Relaxed crystal structures

Sr3WO6 (Cc), relaxed in r2SCAN:
{"group": "Cc", "cell": {"a": 10.074, "b": 17.693, "c": 10.182, "beta": 108.66}, "sites": [["Sr", "4a", 0, 0.0674, 0], ["Sr", "4a", 0.0606, 0.2589, 0.873], ["Sr", "4a", 0.0664, 0.1046, 0.3822], ["Sr", "4a", 0.1002, 0.4251, 0.4007], ["Sr", "4a", 0.327, 0.405, 0.124], ["Sr", "4a", 0.3349, 0.2645, 0.6064], ["Sr", "4a", 0.3382, 0.0918, 0.1839], ["Sr", "4a", 0.4192, 0.223, 0.9697], ["Sr", "4a", 0.4344, 0.0756, 0.5438], ["W", "4a", 0.2027, 0.0846, 0.7505], ["W", "4a", 0.2052, 0.4179, 0.7558], ["W", "4a", 0.2108, 0.2542, 0.2607], ["O", "4a", 0.0429, 0.3821, 0.6104], ["O", "4a", 0.049, 0.0235, 0.7592], ["O", "4a", 0.077, 0.1561, 0.6283], ["O", "4a", 0.0905, 0.4148, 0.8763], ["O", "4a", 0.0923, 0.1701, 0.1723], ["O", "4a", 0.1029, 0.3165, 0.1214], ["O", "4a", 0.1184, 0.2708, 0.3931], ["O", "4a", 0.1504, 0.4805, 0.1983], ["O", "4a", 0.2006, 0.137, 0.9157], ["O", "4a", 0.2052, 0.0276, 0.5827], ["O", "4a", 0.2728, 0.316, 0.8167], ["O", "4a", 0.3098, 0.4119, 0.6288], ["O", "4a", 0.3196, 0.1755, 0.3923], ["O", "4a", 0.3421, 0.333, 0.3598], ["O", "4a", 0.3403, 0.0122, 0.8515], ["O", "4a", 0.3436, 0.2375, 0.1662], ["O", "4a", 0.3542, 0.4579, 0.9083], ["O", "4a", 0.3647, 0.1434, 0.7426]]}

Sr3Be3W2O12 (Ia-3d), relaxed in r2SCAN:
{"group": "Ia-3d", "cell": {"a": 12.194}, "sites": [["W", "16a", 0, 0, 0], ["Sr", "24c", 0.125, 0, 0.25], ["Be", "24d", 0.375, 0, 0.25], ["O", "96h", 0.0396, 0.0425, 0.6474]]}

Sr3Mg3W2O12 (Ia-3d), relaxed in r2SCAN:
{"group": "Ia-3d", "cell": {"a": 12.846}, "sites": [["W", "16a", 0, 0, 0], ["Sr", "24c", 0.125, 0, 0.25], ["Mg", "24d", 0.375, 0, 0.25], ["O", "96h", 0.0306, 0.0452, 0.6398]]}

SrCa2WO6 (P21), relaxed in r2SCAN:
{"group": "P2_1", "cell": {"a": 5.636, "b": 5.857, "c": 8.095, "beta": 90.03}, "sites": [["W", "2a", 0.7453, 0, 0.7427], ["Ca", "2a", 0.7529, 0.0029, 0.2546], ["Sr", "2a", 0.2642, 0.9512, 0.9979], ["Ca", "2a", 0.2385, 0.0572, 0.5054], ["O", "2a", 0.8355, 0.031, 0.9725], ["O", "2a", 0.6375, 0.9508, 0.5208], ["O", "2a", 0.4702, 0.1822, 0.7863], ["O", "2a", 0.0258, 0.8239, 0.695], ["O", "2a", 0.92, 0.2733, 0.6833], ["O", "2a", 0.5727, 0.7275, 0.8015]]}

Ca3WO6 (R-3), relaxed in r2SCAN:
{"group": "R-3", "cell": {"a": 9.36, "c": 10.964}, "sites": [["W", "3a", 0, 0, 0], ["W", "3b", 0, 0, 0.5], ["Ca", "18f", 0.0415, 0.2697, 0.2056], ["O", "18f", 0.0274, 0.1852, 0.4038], ["O", "18f", 0.1773, 0.1512, 0.104]]}

SrCa2WO6 (P-1), relaxed in r2SCAN:
{"group": "P-1", "cell": {"a": 6.628, "b": 6.66, "c": 6.613, "alpha": 91.68, "beta": 92.57, "gamma": 91}, "sites": [["W", "1a", 0, 0, 0], ["W", "1h", 0.5, 0.5, 0.5], ["Sr", "2i", 0.2456, 0.433, 0.9353], ["Ca", "2i", 0.9357, 0.2453, 0.4363], ["Ca", "2i", 0.4344, 0.9385, 0.2497], ["O", "2i", 0.4338, 0.5765, 0.2268], ["O", "2i", 0.2197, 0.4364, 0.5467], ["O", "2i", 0.5581, 0.2232, 0.4236], ["O", "2i", 0.2794, 0.0646, 0.9544], ["O", "2i", 0.9597, 0.2721, 0.0886], ["O", "2i", 0.0779, 0.9441, 0.2785]]}

SrBe2WO6 (I41/a), relaxed in r2SCAN:
{"group": "I4_1/a", "origin": 1, "cell": {"a": 5.227, "c": 35.124}, "sites": [["W", "8e", 0, 0, 0.0903], ["Sr", "8e", 0.5, 0.5, 0.0767], ["Be", "16f", 0.1377, 0.6568, 0.0103], ["O", "16f", 0.234, 0.1966, 0.1144], ["O", "16f", 0.1737, 0.8021, 0.0586], ["O", "16f", 0.8223, 0.6536, 1.0112]]}

SrCa2WO6 (R3), relaxed in r2SCAN:
{"group": "R3", "cell": {"a": 5.812, "c": 13.916}, "sites": [["W", "3a", 0, 0, 0], ["Sr", "3a", 0, 0, 0.2507], ["Ca", "3a", 0, 0, 0.5003], ["Ca", "3a", 0, 0, 0.7745], ["O", "9b", 0.049, 0.297, 0.0748], ["O", "9b", 0.2887, 0.2261, 0.9142]]}

Ba2SrWO6 (C2/m), relaxed in r2SCAN:
{"group": "I2/m", "cell": {"a": 6.139, "b": 6.035, "c": 8.553, "beta": 89.03}, "sites": [["W", "2a", 0, 0, 0], ["Sr", "2c", 0, 0, 0.5], ["Ba", "4i", 0.5068, 0, 0.2524], ["O", "4i", 0.0723, 0, 0.2185], ["O", "8j", 0.2171, 0.2252, 0.9597]]}

Sr2ZnWO6 (P21/c), relaxed in r2SCAN:
{"group": "P2_1/n", "cell": {"a": 5.629, "b": 5.605, "c": 7.921, "beta": 89.94}, "sites": [["W", "2a", 0, 0, 0], ["Zn", "2d", 0, 0, 0.5], ["Sr", "4e", 0.503, 0.9836, 0.2496], ["O", "4e", 0.0538, 0.0059, 0.239], ["O", "4e", 0.7405, 0.2187, 0.0278], ["O", "4e", 0.2168, 0.2615, 0.9719]]}

SrCa2WO6 (Pc), relaxed in r2SCAN:
{"group": "Pn", "cell": {"a": 5.645, "b": 5.859, "c": 8.084, "beta": 89.98}, "sites": [["W", "2a", 0, 0.7503, 0], ["Ca", "2a", -0.0002, 0.7459, 0.5028], ["Sr", "2a", 0.5112, 0.7048, 0.2502], ["Ca", "2a", 0.4834, 0.8086, 0.7584], ["O", "2a", 0.0868, 0.7956, 0.2269], ["O", "2a", 0.8863, 0.714, 0.7759], ["O", "2a", 0.7292, 0.9388, 0.042], ["O", "2a", 0.2797, 0.5738, 0.9494], ["O", "2a", 0.1887, 0.0125, 0.9405], ["O", "2a", 0.8373, 0.4717, 0.0615]]}

SrCa2WO6 (Pc), relaxed in PBE0:
{"group": "Pn", "cell": {"a": 5.642, "b": 5.854, "c": 8.087, "beta": 89.96}, "sites": [["W", "2a", 0, 0.7502, 0], ["Ca", "2a", 0.9997, 0.7464, 0.5026], ["Sr", "2a", 0.5113, 0.7052, 0.2501], ["Ca", "2a", 0.4837, 0.8072, 0.7588], ["O", "2a", 0.0871, 0.7963, 0.2258], ["O", "2a", 0.8872, 0.7133, 0.7768], ["O", "2a", 0.7301, 0.9379, 0.0419], ["O", "2a", 0.2783, 0.5737, 0.95], ["O", "2a", 0.1878, 0.0114, 0.9399], ["O", "2a", 0.8373, 0.4732, 0.0616]]}
